Relaxed structures from a DFT study of interstitial O near the interface of amorphous HfO2 on amorphous InGaZn4O7

They can include metastable forms and reference structures, such as a clean host or a free molecule. Learned potentials proposed many of the starting structures, and made any amorphous part.

A periodic cell (Ga11Hf40In11O158Zn44, charge -2), relaxed in r2SCAN:
264
Lattice="11 0 0 0 11 0 0 0 26.5684" pbc="T T T"
O 4.37 8.597 0.126
O 10.939 7.079 0.554
O 2.942 6.441 0.66
In 1.41 2.487 0.853
O 6.744 8.937 0.929
O 9.693 9.451 0.887
Zn 7.337 7.085 1.133
Zn 0.119 10.752 1.063
O 6.168 5.517 1.303
Zn 5.903 1.772 1.435
O 1.861 9.933 1.371
O 1.265 4.452 1.48
Zn 2.868 8.332 1.484
O 5.164 10.961 1.51
In 7.969 10.472 1.603
O 10.829 1.524 2.032
Zn 4.425 5.978 1.978
Zn 3.306 0.03 2.105
Zn 10.156 7.868 2.192
O 7.789 1.404 2.325
O 2.591 1.815 2.458
Zn 5.514 9.109 2.546
O 5.414 3.205 2.605
O 8.913 4.074 2.694
Zn 6.941 4.351 2.678
Ga 9.284 2.306 2.844
O 8.424 7.196 2.789
O 4.226 7.746 2.874
Zn 1.441 5.12 3.248
O 3.44 5.36 3.581
O 7.04 9.923 3.586
Zn 0.964 1.812 3.746
In 3.701 3.171 3.711
O 0.101 6.462 3.664
O 10.297 9.134 3.878
O 3.985 10.49 3.935
In 9.053 5.642 4.168
Zn 5.746 0.228 4.363
O 1.705 3.495 4.442
O 10.004 1.819 4.544
O 2.2 8.303 4.54
Zn 8.228 8.667 4.462
O 7.063 4.886 4.581
Ga 3.596 6.945 4.652
Zn 10.195 10.891 4.717
Ga 0.417 7.915 4.766
O 4.918 2.005 5.015
O 1.309 0.253 5.111
Ga 2.764 9.977 5.149
Zn 6.294 3.331 5.349
O 8.323 7.167 5.653
O 5.088 7.311 5.667
O 10.05 4.882 5.919
Zn 1.085 4.626 6.01
Zn 6.564 6.085 6.132
O 8.953 10.274 6.074
O 2.476 6.038 6.219
O 7.621 2.192 6.309
Zn 9.513 2.935 6.3
O 5.97 10.752 6.321
O 0.156 7.913 6.578
Ga 1.267 1.33 6.666
Zn 5.388 8.904 6.7
Ga 7.677 0.379 6.81
Zn 4.781 1.336 6.823
O 0.532 2.959 6.941
O 5.503 4.426 6.906
O 3.315 9.406 6.853
In 9.501 6.585 7.323
O 2.943 1.072 7.38
Zn 10.303 9.584 7.384
Zn 3.815 5.184 7.482
Zn 2.059 7.622 7.545
O 0.183 0.314 7.762
O 7.689 5.55 7.938
In 6.992 3.481 8.281
O 6.399 8.248 8.281
Ga 2.781 10.402 8.445
O 5.358 2.041 8.541
O 9.022 2.763 8.469
O 7.678 0.149 8.63
Zn 10.769 3.679 8.669
O 9.466 8.407 8.732
O 2.781 4.177 8.812
O 10.697 5.591 8.754
O 3.521 6.924 8.809
O 1.512 9.072 8.844
Zn 3.349 2.407 9.203
Zn 4.702 8.328 9.382
Ga 0.431 0.939 9.504
O 4.352 10.227 9.546
Zn 5.891 0.535 9.601
In 6.721 6.37 9.573
In 7.74 9.301 9.737
O 2.225 0.658 9.804
Zn 8.466 1.541 10.059
O 0.422 2.627 10.111
O 5.29 5.035 10.216
In 10.96 8.987 10.294
In 3.227 5.501 10.389
O 10.162 10.965 10.354
O 7.293 3.167 10.512
Ga 10.298 5.947 10.486
O 6.155 8.021 10.798
O 8.438 6.151 10.869
O 7.114 0.029 11.081
O 4.008 2.175 11.091
O 0.564 7.146 11.067
Zn 5.536 3.417 11.328
In 3.435 0.041 11.49
O 8.995 8.886 11.46
Zn 8.394 4.286 11.644
O 10.391 4.606 11.775
Zn 10.83 2.692 11.924
O 1.654 9.864 11.917
O 2.258 4.675 12.136
O 3.729 6.946 12.074
Zn 2.114 8.01 12.085
Zn 9.228 10.739 12.119
O 9.123 1.735 12.233
Ga 5.213 7.997 12.43
Zn 2.708 2.732 12.455
Zn 8.282 7.413 12.49
O 4.779 9.78 12.512
Zn 6.403 10.851 12.885
Zn 0.587 5.572 13.057
O 1.022 1.845 13.231
O 5.149 4.064 13.187
O 6.502 7.107 13.426
O 3.782 0.973 13.478
Zn 1.007 10.867 13.54
O 8.19 4.194 13.608
Zn 3.541 5.239 13.553
O 1.365 7.317 13.724
O 6.562 1.658 13.767
Ga 8.277 2.343 13.791
O 10.155 10.098 13.785
O 9.526 6.757 13.864
Zn 6.469 5.144 14.019
Zn 10.691 8.249 14.276
O 7.145 9.667 14.29
O 2.993 3.266 14.446
Hf 4.847 2.325 14.667
O 10.99 4.423 14.689
Zn 4.064 10.398 14.666
O 4.461 8.439 14.801
O 2.054 10.05 15.017
O 9.263 1.579 15.143
Hf 1.165 2.869 15.116
Hf 9.274 5.362 15.335
O 3.128 5.956 15.345
Hf 8.744 10.424 15.338
Hf 2.522 7.891 15.37
Hf 6.495 7.954 15.497
O 7.263 6 15.634
O 5.209 3.893 15.987
O 4.801 0.812 16.065
O 0.6 7.941 16.106
O 8.458 8.432 16.098
O 0.761 1.359 16.284
O 8.249 3.852 16.264
O 7.583 0.491 16.613
O 10.281 10.072 16.552
O 1.982 3.586 16.882
Hf 3.533 4.876 17.039
O 5.291 6.569 17.002
O 5.889 9.135 17.04
Hf 1.295 10.434 16.999
O 9.787 6.096 17.147
Hf 8.809 2.125 17.199
O 2.846 8.836 17.203
Hf 6.642 4.731 17.387
Hf 10.076 8.108 17.417
Hf 5.863 0.121 17.699
O 10.286 3.554 18.065
Hf 4.444 7.982 18.177
O 2.105 0.691 18.298
O 7.271 2.841 18.305
O 10.115 1.038 18.368
Hf 0.981 2.322 18.411
O 2.99 6.284 18.384
O 4.903 4.278 18.487
O 0.324 9.415 18.628
O 7.672 5.847 18.768
O 8.752 8.67 18.926
O 4.697 9.919 18.961
O 7.431 0.245 19.09
O 5.096 1.516 19.234
Hf 9.573 5.139 19.19
O 2.263 3.77 19.369
O 0.291 6.853 19.355
Hf 9.318 10.623 19.603
O 5.598 7.445 19.821
Hf 4.164 3.235 20.068
Hf 1.823 5.654 20.13
Hf 7.182 1.992 20.334
Hf 7.639 7.682 20.287
O 8.642 3.635 20.364
Hf 1.028 8.747 20.38
O 0.603 1.974 20.479
O 2.375 10.275 20.631
Hf 4.325 10.97 20.575
O 10.918 4.684 20.748
O 2.696 7.57 20.712
O 8.945 1.122 20.889
O 8.957 6.403 20.952
O 5.873 3.423 21.115
O 10.845 10.319 21.061
O 3.324 1.666 21.203
O 3.596 5.041 21.215
O 8.319 9.503 21.309
O 6.125 0.521 21.461
Hf 10.025 2.736 21.534
Hf 4.667 7.337 21.669
Hf 1.555 0.728 21.826
O 4.697 9.42 21.885
O 10.937 7.956 22.063
O 6.689 7.955 22.158
O 1.386 5.894 22.334
Hf 10.188 5.884 22.493
O 7.808 2.516 22.678
O 5.739 5.865 22.66
Hf 6.58 10.014 22.706
O 10.817 1.145 22.937
O 1.722 3.217 22.942
Hf 9.885 9.842 22.873
Hf 6.515 4.042 22.991
O 1.552 9.707 23.049
Hf 2.94 4.647 23.146
O 10.287 3.917 23.194
O 3.57 7.269 23.382
Hf 1.542 7.687 23.446
O 8.263 5.459 23.46
O 4.603 3.453 23.644
O 8.269 10.858 23.568
O 2.325 0.963 23.805
O 8.836 8.224 23.779
Hf 7.088 7.058 24.1
O 5.707 0.577 24.253
Hf 0.521 2.439 24.482
O 10.956 6.704 24.475
O 6.062 8.877 24.506
Hf 7.735 1.478 24.657
O 10.725 9.68 24.788
Hf 4.032 1.854 24.867
Zn 9.122 4.109 24.895
O 2.453 5.634 24.862
O 7.163 3.55 24.991
Hf 1.807 10.4 25.044
O 9.525 2.074 25.101
O 5.581 6.092 25.259
O 2.115 8.37 25.281
Hf 3.889 7.131 25.487
O 2.37 2.887 25.596
O 10.967 4.085 25.735
Hf 9.836 8.069 25.656
O 3.646 0.002 25.772
O 8.165 6.988 25.919
O 0.778 0.867 26.059
Hf 5.549 10.161 26.073
O 7.285 0.357 26.324
Zn 5.888 4.372 26.273
O 5.081 2.579 26.392
Hf 1.085 5.613 26.41

A periodic cell (Ga11Hf40In11O158Zn44, charge -2), relaxed in r2SCAN:
264
Lattice="11 0 0 0 11 0 0 0 26.5684" pbc="T T T"
O 4.381 8.606 0.123
O 10.947 7.101 0.537
O 2.949 6.462 0.664
In 1.438 2.503 0.868
O 6.752 8.942 0.929
O 9.71 9.473 0.862
Zn 7.34 7.085 1.125
Zn 0.134 10.772 1.067
O 6.168 5.518 1.327
Zn 5.927 1.781 1.425
Zn 2.864 8.363 1.445
O 1.872 9.968 1.41
O 1.274 4.471 1.487
O 5.185 10.975 1.484
In 7.984 10.472 1.608
Zn 4.429 6.017 1.98
Zn 3.332 0.081 2.081
O 10.858 1.547 2.05
Zn 10.164 7.905 2.176
O 7.814 1.414 2.324
O 2.621 1.86 2.485
Zn 5.523 9.148 2.549
O 5.427 3.178 2.63
O 8.918 4.103 2.673
Zn 6.935 4.337 2.706
Ga 9.303 2.339 2.82
O 8.441 7.222 2.757
O 4.207 7.799 2.874
Zn 1.479 5.17 3.236
O 3.471 5.408 3.607
O 0.148 6.541 3.604
O 7.061 9.945 3.586
Zn 0.991 1.856 3.755
In 3.744 3.204 3.769
O 10.299 9.216 3.876
O 4.036 10.57 3.897
In 9.046 5.714 4.12
Zn 5.804 0.287 4.361
O 1.723 3.54 4.452
O 9.994 1.881 4.55
O 7.105 4.835 4.613
Ga 3.605 7.043 4.625
Zn 8.262 8.8 4.602
Ga 0.424 7.981 4.732
O 2.218 8.41 4.656
Zn 10.233 10.95 4.783
O 4.964 2.051 5.108
Ga 2.813 10.105 5.132
O 1.347 0.369 5.165
Zn 6.373 3.321 5.514
O 8.249 7.188 5.651
O 5.058 7.402 5.69
O 10.066 4.971 5.841
Zn 1.062 4.673 5.964
Zn 6.536 6.142 6.046
O 8.977 10.314 6.109
Zn 9.589 3.088 6.187
O 2.426 6.082 6.182
O 6.123 10.868 6.295
O 0.035 7.861 6.499
O 7.808 2.399 6.701
Zn 5.48 9.013 6.696
Zn 4.65 1.166 6.834
Ga 1.185 1.399 6.753
O 3.587 9.875 6.794
Ga 7.782 0.485 6.911
O 5.443 4.56 6.856
O 0.473 3.06 7.008
In 9.462 6.584 7.33
Zn 3.816 5.369 7.444
Zn 1.863 7.409 7.545
Zn 10.366 9.54 7.483
O 2.812 1.259 7.62
O 0.037 0.398 7.763
O 7.715 5.476 8
O 6.445 8.331 8.275
Ga 2.72 10.428 8.431
O 5.258 2.05 8.483
In 6.607 3.665 8.452
O 1.455 9.021 8.462
O 7.677 0.215 8.698
O 2.719 4.367 8.748
O 10.801 5.641 8.725
O 3.534 7.01 8.772
O 9.464 8.323 8.755
Zn 0.622 3.901 8.883
Zn 3.268 2.53 9.179
Zn 4.734 8.417 9.345
Ga 0.192 1.114 9.527
Zn 5.796 0.561 9.589
In 6.791 6.494 9.56
O 4.264 10.278 9.562
O 9.85 2.44 9.686
In 7.878 9.38 9.792
O 1.817 0.096 9.948
O 5.347 4.979 10.009
O 1.322 2.595 10.142
Zn 8.286 1.471 10.339
In 0.454 9.227 10.331
In 3.311 5.62 10.384
Ga 10.316 6.128 10.427
O 10.149 10.805 10.391
O 7.242 3.199 10.491
O 6.099 8.038 10.777
O 8.464 6.193 10.865
O 3.992 2.087 10.999
O 0.634 7.272 11.012
O 6.951 0.083 11.071
Zn 5.481 3.379 11.357
In 3.355 10.995 11.531
Zn 10.663 2.671 11.597
Zn 8.45 4.316 11.571
O 10.456 4.65 11.619
O 8.811 8.924 11.609
Zn 2.381 2.771 11.954
O 2.294 4.729 12.06
O 3.768 6.923 12.055
O 1.686 9.732 12.142
Zn 9.392 10.656 12.215
O 9.078 1.606 12.333
Zn 2.125 7.883 12.287
Ga 5.231 7.975 12.438
Zn 8.284 7.403 12.563
O 4.76 9.739 12.569
Zn 6.422 10.802 12.895
O 0.924 1.871 12.962
Zn 0.547 5.433 13.056
O 5.135 4.011 13.177
O 6.506 7.052 13.415
O 3.69 0.874 13.494
O 8.199 4.144 13.536
Zn 3.466 5.053 13.624
Zn 1.047 10.9 13.722
O 6.523 1.627 13.796
Ga 8.252 2.301 13.839
O 1.352 7.083 13.84
Zn 6.481 5.097 13.94
O 9.532 6.687 13.892
O 10.198 10.005 13.891
Zn 10.732 8.16 14.297
O 7.097 9.618 14.321
O 2.918 3.209 14.367
Hf 4.743 2.224 14.618
O 10.922 4.298 14.64
Zn 4.071 10.241 14.598
O 4.461 8.242 14.82
Hf 1.117 2.694 14.92
O 2.16 9.73 14.963
O 9.273 1.557 15.199
Hf 9.258 5.272 15.327
Hf 8.709 10.359 15.342
O 3.104 5.758 15.44
Hf 2.546 7.713 15.474
Hf 6.458 7.863 15.513
O 0.95 0.877 15.615
O 7.232 5.909 15.592
O 4.742 0.723 16.047
O 5.079 3.767 16.041
O 8.43 8.365 16.101
O 8.174 3.783 16.242
O 0.595 7.984 16.174
O 7.511 0.472 16.558
O 10.183 10.038 16.64
O 1.809 3.307 16.809
Hf 1.257 10.278 16.864
O 5.371 6.567 17.035
O 5.853 9.104 17.033
Hf 3.373 4.599 17.086
O 9.783 6.04 17.127
Hf 8.711 2.075 17.214
O 2.837 8.746 17.27
Hf 6.567 4.717 17.355
Hf 10.019 8.057 17.432
Hf 5.817 0.077 17.653
O 1.918 0.68 18.097
O 10.235 3.526 18.069
Hf 4.451 7.925 18.198
O 10.129 1.049 18.309
O 7.222 2.86 18.336
O 2.95 6.187 18.31
Hf 0.897 2.301 18.498
O 4.866 4.256 18.506
O 0.25 9.396 18.661
O 7.661 5.813 18.762
O 8.698 8.656 18.921
O 7.476 0.278 19.02
O 4.713 9.874 18.984
O 5.071 1.48 19.226
O 2.297 3.763 19.247
Hf 9.545 5.1 19.182
O 0.291 6.839 19.357
Hf 9.345 10.595 19.558
O 5.606 7.395 19.839
Hf 4.174 3.213 20.084
Hf 1.845 5.657 20.067
Hf 7.194 1.971 20.311
Hf 7.634 7.647 20.282
O 8.63 3.621 20.387
Hf 1.041 8.742 20.356
O 0.619 1.974 20.522
O 2.747 7.557 20.609
O 2.377 10.285 20.572
Hf 4.339 10.952 20.571
O 10.929 4.651 20.737
O 8.969 1.103 20.856
O 8.973 6.388 20.943
O 5.881 3.394 21.12
O 10.864 10.323 21.06
O 3.317 1.647 21.206
O 3.574 5 21.193
O 8.332 9.496 21.298
O 6.149 0.497 21.442
Hf 10.005 2.721 21.562
Hf 4.668 7.351 21.671
Hf 1.567 0.691 21.843
O 4.697 9.417 21.903
O 10.943 7.978 22.066
O 6.694 7.949 22.155
O 1.395 5.93 22.316
Hf 10.22 5.871 22.461
O 7.843 2.513 22.683
O 5.722 5.857 22.659
Hf 6.595 10.005 22.704
Hf 9.867 9.85 22.842
O 10.826 1.138 22.951
O 1.736 3.255 22.978
Hf 6.532 4.041 22.979
O 1.641 9.715 23.031
Hf 2.957 4.68 23.141
O 10.294 3.92 23.202
O 8.263 5.462 23.441
O 3.549 7.258 23.369
Hf 1.521 7.704 23.464
O 4.613 3.464 23.644
O 8.268 10.867 23.565
O 2.33 0.988 23.809
O 8.817 8.247 23.782
Hf 7.096 7.052 24.096
O 5.716 0.587 24.253
Hf 0.537 2.449 24.491
O 10.945 6.702 24.47
O 6.056 8.871 24.5
Hf 7.748 1.486 24.661
O 10.765 9.652 24.735
Hf 4.046 1.872 24.868
Zn 9.131 4.123 24.894
O 2.454 5.646 24.873
O 7.171 3.559 24.984
Hf 1.825 10.414 25.034
O 9.536 2.083 25.108
O 5.585 6.098 25.266
O 2.126 8.385 25.293
Hf 3.894 7.142 25.479
O 2.385 2.889 25.617
Hf 9.835 8.078 25.641
O 10.976 4.091 25.744
O 3.656 0.01 25.769
O 8.172 6.98 25.912
O 0.79 0.869 26.061
Hf 5.563 10.167 26.064
O 7.303 0.358 26.323
Zn 5.9 4.386 26.275
O 5.098 2.593 26.393
Hf 1.086 5.624 26.413

A periodic cell (Ga11Hf40In11O158Zn44, charge -1, net moment 1 μB), relaxed in r2SCAN:
264
Lattice="11 0 0 0 11 0 0 0 26.5684" pbc="T T T"
O 4.398 8.618 0.136
O 10.959 7.11 0.558
O 2.964 6.468 0.663
In 1.45 2.512 0.852
O 6.784 8.961 0.912
O 9.722 9.483 0.883
Zn 7.362 7.104 1.121
Zn 0.151 10.78 1.065
O 6.196 5.545 1.309
Zn 5.922 1.79 1.424
O 1.883 9.963 1.405
O 1.288 4.476 1.473
Zn 2.879 8.358 1.466
O 5.189 10.977 1.516
In 7.997 10.503 1.597
O 10.852 1.557 2.044
Zn 4.447 6.002 1.968
Zn 3.334 0.058 2.119
Zn 10.174 7.905 2.187
O 7.805 1.426 2.348
O 2.634 1.852 2.459
Zn 5.544 9.13 2.51
O 5.411 3.247 2.555
O 8.92 4.105 2.69
Zn 6.945 4.363 2.691
Ga 9.303 2.34 2.842
O 8.443 7.226 2.794
O 4.252 7.782 2.87
Zn 1.488 5.168 3.217
O 3.469 5.401 3.596
O 7.066 9.932 3.573
Zn 0.995 1.839 3.718
In 3.753 3.2 3.725
O 0.123 6.482 3.67
O 10.284 9.163 3.903
O 4.008 10.549 3.96
In 9.068 5.671 4.154
Zn 5.796 0.239 4.344
O 1.738 3.519 4.425
Zn 8.23 8.662 4.442
O 2.205 8.34 4.533
O 9.991 1.872 4.566
O 7.094 4.888 4.604
Ga 3.624 7.016 4.613
Zn 10.187 10.931 4.728
Ga 0.423 7.943 4.769
O 5.043 2.054 5.008
O 1.317 0.295 5.052
Ga 2.768 10.014 5.142
Zn 6.395 3.353 5.459
O 8.308 7.182 5.673
O 5.071 7.371 5.692
Zn 1.068 4.678 5.9
O 10.067 4.92 5.908
Zn 6.553 6.136 6.102
O 8.949 10.384 6.111
O 2.426 6.082 6.228
Zn 9.598 3.01 6.301
O 6.009 10.817 6.317
Ga 1.271 1.342 6.615
O 0.126 7.921 6.573
O 7.734 2.374 6.673
Zn 5.37 8.974 6.733
Zn 4.743 1.317 6.776
Ga 7.687 0.463 6.894
O 0.55 2.981 6.937
O 5.418 4.5 6.867
O 3.286 9.483 6.862
In 9.495 6.574 7.34
O 2.929 1.15 7.372
Zn 10.241 9.558 7.378
Zn 3.777 5.294 7.463
Zn 2.035 7.634 7.543
O 0.34 0.171 7.699
O 7.677 5.506 7.976
O 6.37 8.294 8.309
In 6.641 3.633 8.425
O 5.267 2.028 8.521
Ga 2.622 10.447 8.453
O 7.602 0.14 8.678
Zn 0.762 3.99 8.668
O 2.727 4.181 8.823
O 10.729 5.603 8.751
O 3.556 6.892 8.81
O 9.447 8.389 8.755
O 9.524 2.121 8.866
O 1.563 8.971 8.901
Zn 3.28 2.327 9.189
Ga 0.155 1.06 9.36
Zn 4.649 8.379 9.412
Zn 5.785 0.506 9.589
In 6.732 6.465 9.574
O 4.231 10.258 9.555
O 2.048 0.7 9.784
In 7.743 9.328 9.797
O 5.349 4.937 10.032
O 0.43 2.738 10.065
Zn 8.314 1.446 10.3
In 0.017 8.983 10.324
In 3.313 5.525 10.429
O 10.21 10.897 10.4
O 7.298 3.176 10.468
Ga 10.28 5.942 10.478
O 6.089 8.041 10.827
O 8.424 6.166 10.865
O 4.01 2.155 11.041
O 6.999 0.055 11.085
O 0.524 7.129 11.128
Zn 5.532 3.378 11.355
In 3.321 0.024 11.478
O 8.96 8.9 11.505
Zn 8.373 4.313 11.644
O 10.359 4.601 11.764
Zn 10.778 2.691 11.864
O 1.616 9.814 11.964
O 2.275 4.662 12.082
O 3.739 6.927 12.073
Zn 2.098 7.975 12.162
Zn 9.395 10.698 12.193
O 9.103 1.68 12.268
Zn 2.692 2.719 12.384
Zn 8.304 7.419 12.531
Ga 5.191 8 12.518
O 4.729 9.787 12.546
Zn 6.393 10.832 12.903
O 1.024 1.848 13.063
Zn 0.555 5.524 13.054
O 5.133 4.055 13.166
O 6.538 7.075 13.412
O 3.729 0.974 13.452
O 8.17 4.16 13.586
Zn 3.482 5.168 13.605
Zn 1.046 10.906 13.683
O 6.543 1.655 13.774
Ga 8.269 2.32 13.833
O 1.394 7.185 13.783
O 9.55 6.723 13.882
O 10.196 10.044 13.857
Zn 6.462 5.128 13.987
Zn 10.745 8.194 14.3
O 7.14 9.639 14.284
O 2.956 3.255 14.4
O 10.943 4.33 14.648
Zn 4.078 10.315 14.575
Hf 4.804 2.274 14.661
O 4.501 8.285 14.733
O 2.17 9.817 14.921
Hf 1.144 2.755 15.02
O 9.291 1.573 15.171
Hf 9.278 5.308 15.331
Hf 8.732 10.381 15.349
O 3.114 5.823 15.427
Hf 2.572 7.781 15.417
Hf 6.495 7.895 15.511
O 7.258 5.945 15.612
O 0.94 0.951 15.703
O 4.77 0.743 16.027
O 5.127 3.819 16.024
O 0.63 8.005 16.147
O 8.455 8.393 16.098
O 8.213 3.814 16.254
O 7.536 0.499 16.553
O 10.223 10.052 16.621
O 1.88 3.372 16.843
Hf 1.29 10.325 16.884
O 5.357 6.582 17.017
O 5.87 9.128 17.014
Hf 3.424 4.696 17.101
O 9.813 6.069 17.123
Hf 8.745 2.102 17.213
O 2.883 8.793 17.212
Hf 6.609 4.741 17.373
Hf 10.068 8.079 17.437
Hf 5.843 0.099 17.664
O 1.963 0.709 18.131
O 10.271 3.546 18.06
Hf 4.464 7.948 18.193
O 10.151 1.063 18.311
O 7.246 2.867 18.325
O 2.981 6.242 18.344
Hf 0.925 2.324 18.521
O 4.894 4.278 18.503
O 0.301 9.414 18.649
O 7.687 5.833 18.751
O 8.737 8.674 18.918
O 7.486 0.283 19.019
O 4.726 9.899 18.971
O 5.09 1.504 19.218
Hf 9.574 5.128 19.184
O 2.308 3.798 19.28
O 0.298 6.853 19.346
Hf 9.358 10.616 19.567
O 5.627 7.429 19.834
Hf 4.188 3.236 20.089
Hf 1.846 5.676 20.105
Hf 7.206 1.99 20.31
Hf 7.657 7.688 20.296
O 8.651 3.64 20.371
Hf 1.055 8.766 20.369
O 0.625 1.996 20.525
O 2.744 7.579 20.648
O 2.39 10.305 20.583
Hf 4.351 10.972 20.568
O 10.94 4.678 20.745
O 8.978 1.123 20.853
O 8.981 6.409 20.944
O 5.901 3.416 21.115
O 10.874 10.341 21.061
O 3.333 1.669 21.199
O 3.598 5.026 21.205
O 8.349 9.516 21.294
O 6.16 0.521 21.437
Hf 10.008 2.744 21.57
Hf 4.689 7.365 21.673
Hf 1.579 0.716 21.849
O 4.71 9.438 21.896
O 10.959 7.984 22.067
O 6.709 7.979 22.164
O 1.409 5.932 22.324
Hf 10.222 5.896 22.475
O 7.867 2.537 22.675
O 5.755 5.878 22.654
Hf 6.597 10.036 22.714
Hf 9.89 9.866 22.857
O 10.836 1.152 22.951
O 1.748 3.251 22.961
Hf 6.549 4.061 22.977
O 1.628 9.727 23.033
Hf 2.967 4.678 23.148
O 10.311 3.939 23.206
O 8.285 5.483 23.446
O 3.578 7.281 23.375
Hf 1.55 7.712 23.459
O 4.632 3.475 23.635
O 8.285 10.883 23.566
O 2.347 0.991 23.807
O 8.845 8.258 23.786
Hf 7.112 7.072 24.099
O 5.734 0.59 24.239
Hf 0.548 2.463 24.488
O 10.971 6.72 24.482
O 6.069 8.888 24.509
Hf 7.763 1.504 24.661
O 10.771 9.682 24.758
Hf 4.061 1.881 24.859
Zn 9.147 4.138 24.9
O 2.473 5.664 24.867
O 7.19 3.576 24.978
Hf 1.839 10.423 25.039
O 9.55 2.095 25.11
O 5.602 6.111 25.26
O 2.143 8.397 25.29
Hf 3.915 7.157 25.483
O 2.402 2.907 25.599
Hf 9.857 8.092 25.649
O 10.993 4.104 25.741
O 3.674 0.023 25.769
O 8.195 6.994 25.915
O 0.807 0.885 26.064
Hf 5.573 10.181 26.066
O 7.3 0.391 26.329
Zn 5.916 4.395 26.272
O 5.121 2.596 26.374
Hf 1.101 5.641 26.405
